Relaxed structures: P-4m2 AlInP2(112) [zincblende (110)] on P21/c LaVO4(010)

2 cells of AlInP2(112) on 2 of LaVO4(010), with [11-1] along [001]; the film is strained by +4.8% and −4.4% in the plane and +0.6% along its normal. The learned potential PET-MAD placed the film on the substrate, for up to three pairs of terminations. DFT then relaxed up to 6 Å on each side of the interface, with the rest of the substrate held and the rest of the film rigid, and the same atoms of each slab alone.

The interface (18 Al, 18 In, 20 La, 80 O, 36 P and 20 V atoms), relaxed in r2SCAN+rVV10:
192
Lattice="4.8944 6.7786 0 -8.5196 6.7786 0 0 0 50.4" pbc="T T F"
O -2.253 5.15 7.331
O -4.066 11.929 7.331
O -6.486 6.565 7.895
O 0.222 6.565 7.895
V -0.911 5.399 8.354
V -2.724 12.177 8.354
La -4.32 5.332 8.468
La 2.387 5.332 8.468
O 0.143 4.057 8.623
O -6.067 9.58 8.56
O 0.64 9.58 8.56
O -1.67 10.835 8.623
O -3.857 7.684 8.964
O 2.85 7.684 8.964
V -4.975 8.839 9.617
V 1.732 8.839 9.617
La 0.216 1.865 9.718
La -1.596 8.644 9.718
O -1.645 6.028 9.792
O -3.457 12.807 9.792
O -2.073 3.218 10.188
O -3.886 9.997 10.188
O -6.049 8.274 10.847
O 0.658 8.274 10.847
O -4.278 5.22 10.859
O 2.429 5.22 10.859
O 0.286 3.504 11.58
O -1.527 10.282 11.58
O -0.173 0.804 11.985
La -2.016 4.907 11.967
O -1.986 7.582 11.985
La -3.829 11.685 11.967
V -5.406 4.756 12.075
V 1.301 4.756 12.075
O -6.519 5.952 12.516
O 0.189 5.952 12.516
O -2.23 2.595 12.877
O -4.042 9.374 12.877
V -1.134 1.352 13.285
V -2.947 8.131 13.285
La -6.264 8.291 13.347
La 0.443 8.291 13.347
O -4.442 4.159 13.355
O 2.265 4.159 13.355
O -4.025 6.889 13.711
O 2.682 6.889 13.711
O 0.026 1.734 14.501
O -1.839 5.045 14.465
O -1.786 8.512 14.501
O -3.652 11.824 14.465
O -6.307 6.669 15.255
O 0.4 6.669 15.255
La -4.068 5.266 15.62
La 2.639 5.266 15.62
O -5.89 9.398 15.611
O 0.817 9.398 15.611
V -0.678 5.427 15.681
V -2.491 12.205 15.681
O 0.417 4.183 16.089
O -1.395 10.962 16.089
O -3.843 7.573 16.506
O 2.865 7.573 16.506
V -4.938 8.816 16.914
V 1.769 8.816 16.914
La 0.192 1.877 16.976
O -1.63 6.009 16.984
La -1.621 8.655 16.976
O -3.442 12.787 16.984
O -2.048 3.279 17.34
O -3.86 10.058 17.34
O -4.234 5.123 18.094
O 2.474 5.123 18.094
O -6.099 8.434 18.131
O 0.608 8.434 18.131
O 0.235 3.499 18.884
O -1.578 10.278 18.884
O -0.183 0.77 19.24
La -2.004 4.902 19.249
O -1.995 7.549 19.24
La -3.817 11.681 19.249
V -5.394 4.741 19.31
V 1.313 4.741 19.31
O -6.477 5.99 19.696
O 0.224 5.985 19.707
O -2.224 2.581 20.146
O -4.04 9.363 20.129
V -1.124 1.342 20.539
V -2.937 8.133 20.538
O -4.469 4.175 20.639
O 2.237 4.162 20.634
La -6.236 8.301 20.619
La 0.458 8.301 20.613
O 2.695 6.864 20.925
O -4.008 6.888 20.966
O 0.074 1.743 21.715
O -1.914 5.044 21.672
O -1.759 8.547 21.721
O -3.705 11.808 21.678
O -6.316 6.691 22.477
O 0.347 6.716 22.494
La -4.111 5.335 22.889
La 2.596 5.34 22.882
V -0.771 5.477 22.89
V -2.563 12.256 22.896
O 0.743 9.509 23.028
O -5.88 9.599 23.077
O 0.295 4.215 23.304
O -1.514 10.995 23.37
O 2.873 7.785 23.481
O -3.863 7.839 23.591
O -1.82 6.087 24.066
O -3.599 12.887 24.061
La 0.252 1.895 24.153
La -1.522 8.63 24.174
V 1.787 8.843 24.217
V -4.932 8.912 24.332
O -2.167 3.335 24.798
O -3.987 10.193 25.065
O -6.162 8.085 25.231
O 0.659 7.967 25.286
P 1.077 4.635 26.352
P -0.822 10.982 26.482
Al 1.286 7.05 26.743
P 3.603 7.739 26.684
P -3.112 7.87 26.677
Al -3.151 10.267 26.727
In -1.169 3.53 26.913
In -5.403 6.727 26.874
In 2.018 3.643 28.531
P 0.185 7.957 28.629
Al 0.144 10.371 28.597
P -4.146 11.367 28.561
Al 4.542 6.999 28.681
P -2.498 4.417 28.809
In -2.13 6.951 28.757
P -6.642 7.82 28.769
P -1.388 1.161 30.616
P -5.686 4.558 30.587
Al -1.311 3.58 30.715
P 0.943 4.371 30.738
In 1.179 6.935 30.719
Al -5.56 6.988 30.714
In -3.137 10.348 30.673
P -3.322 7.791 30.81
P -2.317 4.55 32.633
P -6.577 7.94 32.633
Al 2.045 3.59 32.723
Al -2.214 6.98 32.723
In 4.5 6.955 32.713
In 0.24 10.344 32.713
P 0.023 7.783 32.803
P -4.237 11.172 32.803
In -1.307 3.556 34.73
P 1.03 4.541 34.65
In -5.567 6.945 34.73
Al 1.132 6.97 34.74
P -3.23 7.93 34.65
Al -3.128 10.36 34.74
P 3.37 7.773 34.82
P -0.89 11.163 34.82
In 2.039 3.546 36.747
In -2.221 6.936 36.747
P 0.116 7.921 36.667
P -4.143 11.31 36.667
P -2.438 4.375 36.837
Al 4.479 6.961 36.758
P -6.698 7.764 36.837
Al 0.219 10.35 36.758
P -1.405 1.118 38.706
P -5.665 4.507 38.706
In 1.151 6.905 38.728
In -3.109 10.294 38.728
Al -1.326 3.554 38.761
Al -5.586 6.943 38.761
P 0.926 4.343 38.879
P -3.334 7.733 38.879
P -2.35 4.519 40.699
P -6.61 7.909 40.699
P 0.017 7.74 40.846
P -4.243 11.129 40.846
Al 2.044 3.554 40.858
Al -2.216 6.943 40.858
In 4.469 6.92 40.869
In 0.209 10.309 40.869
In -1.019 3.29 42.441
In -5.279 6.679 42.441
Al 1.409 6.651 42.376
Al -2.851 10.04 42.376
P 1.218 4.364 42.925
P -3.042 7.754 42.925
P 3.409 7.653 43.085
P -0.851 11.043 43.085

The strained slab of P-4m2 AlInP2(112) [zincblende (110)] alone (18 Al, 18 In and 36 P atoms), relaxed in r2SCAN+rVV10:
72
Lattice="4.8944 6.7786 0 -8.5196 6.7786 0 0 0 30.24" pbc="T T F"
P 1.1 4.541 6.763
P -3.16 7.93 6.763
P 3.575 7.6 6.902
P -0.685 10.99 6.902
In -1.022 3.301 7.374
In -5.282 6.691 7.374
Al 1.465 6.761 7.483
Al -2.796 10.15 7.483
In 2.047 3.582 8.941
In -2.213 6.971 8.941
Al 4.491 6.993 9.001
P 0.131 7.953 8.988
Al 0.231 10.383 9.001
P -4.129 11.342 8.988
P -2.423 4.402 9.151
P -6.684 7.792 9.152
P -1.412 1.155 10.977
P -5.672 4.544 10.977
Al -1.306 3.587 11.098
P 0.952 4.361 11.129
In 1.146 6.925 11.097
Al -5.566 6.976 11.098
P -3.308 7.75 11.129
In -3.114 10.314 11.097
P -2.329 4.546 13.011
P -6.588 7.935 13.011
Al 2.034 3.586 13.101
In 4.489 6.95 13.091
Al -2.226 6.975 13.101
In 0.229 10.339 13.091
P 0.012 7.778 13.18
P -4.248 11.168 13.18
P 1.018 4.536 15.028
P -3.242 7.926 15.028
In -1.319 3.551 15.108
In -5.579 6.94 15.108
Al 1.121 6.966 15.118
Al -3.139 10.355 15.118
P 3.358 7.769 15.198
P -0.902 11.158 15.198
P 0.105 7.916 17.045
P -4.155 11.305 17.045
In 2.028 3.542 17.125
In -2.232 6.931 17.125
Al 4.467 6.956 17.135
Al 0.208 10.345 17.135
P -2.449 4.37 17.215
P -6.709 7.759 17.215
Al -1.338 3.549 19.139
Al -5.598 6.939 19.139
In 1.139 6.9 19.105
P 3.478 7.892 19.084
In -3.12 10.289 19.105
P -0.782 11.281 19.084
P 0.914 4.339 19.256
P -3.345 7.728 19.256
P -2.362 4.515 21.076
P -6.622 7.904 21.076
Al 2.033 3.549 21.235
Al -2.227 6.938 21.235
In 4.457 6.915 21.247
P 0.006 7.735 21.224
In 0.197 10.304 21.247
P -4.254 11.125 21.224
In -1.031 3.285 22.819
Al 1.397 6.646 22.754
In -5.291 6.675 22.819
Al -2.862 10.036 22.754
P 1.207 4.36 23.303
P -3.053 7.749 23.303
P 3.397 7.649 23.462
P -0.863 11.038 23.462
